Relaxed structures: Im-3m K(100) on P212121 GeF2(100)

3 cells of K(100) on 2 of GeF2(100), with [001] along [010]; the film is strained by −0.1% and −4.0% in the plane and +3.9% along its normal. The learned potential PET-MAD placed the film on the substrate, for up to three pairs of terminations. DFT then relaxed up to 6 Å on each side of the interface, with the rest of the substrate held and the rest of the film rigid, and the same atoms of each slab alone.

The interface (F72Ge36K15), relaxed in r2SCAN+rVV10:
123
Lattice="5.0903 0 0 0 15.9039 0 0 0 46.08" pbc="T T F"
Ge 2.649 5.119 6.86
Ge 2.649 13.071 6.86
F 1.273 6.227 7.489
F 1.273 14.178 7.489
F 4.541 0.213 7.881
F 2.059 3.742 7.874
F 4.541 8.165 7.881
F 2.059 11.694 7.874
F 3.81 5.65 8.313
F 3.81 13.602 8.313
Ge 0.031 2.851 9.069
Ge 0.02 6.976 9.052
Ge 0.031 10.803 9.069
Ge 0.02 14.928 9.052
F 1.28 1.584 9.755
F 1.28 9.536 9.755
F 3.044 7.572 10.203
F 3.044 15.523 10.203
F 0.544 4.048 10.356
F 0.544 12 10.356
F 3.83 2.12 10.522
F 3.83 10.072 10.522
Ge 2.552 0.966 11.328
Ge 2.552 8.918 11.328
Ge 2.557 4.947 11.5
Ge 2.557 12.899 11.5
F 1.353 6.185 12.215
F 1.353 14.137 12.215
F 4.635 0.231 12.471
F 4.635 8.183 12.471
F 2.073 3.723 12.805
F 2.073 11.675 12.805
F 3.895 5.687 12.939
F 3.895 13.639 12.939
Ge 0.04 2.977 13.706
Ge 0.04 10.929 13.706
Ge 5.051 6.953 13.755
Ge 5.051 14.905 13.755
F 1.195 1.711 14.521
F 1.195 9.663 14.521
F 3.017 7.699 14.655
F 3.017 15.651 14.655
F 0.472 4.229 15.01
F 0.472 12.181 15.01
F 3.74 2.265 15.145
F 3.74 10.217 15.145
Ge 2.506 4.975 15.911
Ge 2.506 12.927 15.911
Ge 2.585 0.999 15.96
Ge 2.585 8.951 15.96
F 1.35 6.241 16.726
F 1.35 14.193 16.726
F 4.619 0.253 16.86
F 4.619 8.205 16.86
F 2.073 3.723 17.216
F 2.073 11.675 17.216
F 3.895 5.687 17.35
F 3.895 13.639 17.35
Ge 0.04 2.977 18.116
Ge 0.04 10.929 18.116
Ge 5.051 6.953 18.165
Ge 5.051 14.905 18.165
F 1.195 1.711 18.931
F 1.195 9.663 18.931
F 3.017 7.699 19.065
F 3.017 15.651 19.065
F 0.472 4.229 19.421
F 0.472 12.181 19.421
F 3.74 2.265 19.555
F 3.74 10.217 19.555
Ge 2.506 4.975 20.321
Ge 2.506 12.927 20.321
Ge 2.585 0.999 20.37
Ge 2.585 8.951 20.37
F 1.35 6.241 21.136
F 1.35 14.193 21.136
F 4.598 8.178 21.287
F 4.511 0.234 21.362
F 2.094 3.759 21.583
F 1.908 11.617 21.714
F 3.806 13.549 21.752
F 3.913 5.682 21.874
Ge 0.152 10.989 22.395
Ge 0.011 6.929 22.569
Ge 4.769 2.828 22.77
Ge 4.733 15.001 22.814
F 1.133 9.66 23.237
F 3.124 15.573 23.521
F 3.036 7.686 23.599
F 0.348 1.512 23.815
F 0.641 4.118 23.923
F 0.557 12.113 23.981
F 3.265 3.009 24.058
F 3.649 10.12 24.18
Ge 2.294 13.034 24.508
Ge 2.33 4.694 24.721
Ge 2.465 8.874 24.827
K 2.098 0.991 25.724
F 0.608 6.218 25.749
F 1.394 14.098 25.668
F 2.378 11.788 25.95
F 1.932 3.679 26.162
F 4.233 8.398 26.186
K 4.931 11.011 26.304
F 4.559 1.686 27.189
Ge 0.006 7.056 27.233
F 3.599 6.031 27.317
K 2.239 13.192 28.122
K 3.217 3.638 28.349
F 4.852 12.121 28.617
Ge 4.581 0.636 28.798
Ge 2.127 0.411 29.389
K 4.887 9.853 29.871
K 4.829 13.908 30.569
K 2.318 0.973 32.901
K 2.318 6.274 32.901
K 2.318 11.576 32.901
K 4.865 3.618 35.638
K 4.865 8.919 35.638
K 4.865 14.221 35.638
K 2.325 0.971 38.42
K 2.325 6.272 38.42
K 2.325 11.573 38.42

The strained slab of Im-3m K(100) alone (K15), relaxed in r2SCAN+rVV10:
15
Lattice="5.0903 0 0 0 15.9039 0 0 0 25.6" pbc="T T F"
K 1.274 3.279 7.267
K 1.274 8.58 7.267
K 1.274 13.881 7.267
K 3.804 0.627 10.105
K 3.804 5.929 10.105
K 3.804 11.23 10.105
K 1.253 3.284 12.814
K 1.253 8.585 12.814
K 1.253 13.886 12.814
K 3.801 0.627 15.551
K 3.801 5.929 15.551
K 3.801 11.23 15.551
K 1.26 3.281 18.333
K 1.26 8.582 18.333
K 1.26 13.884 18.333
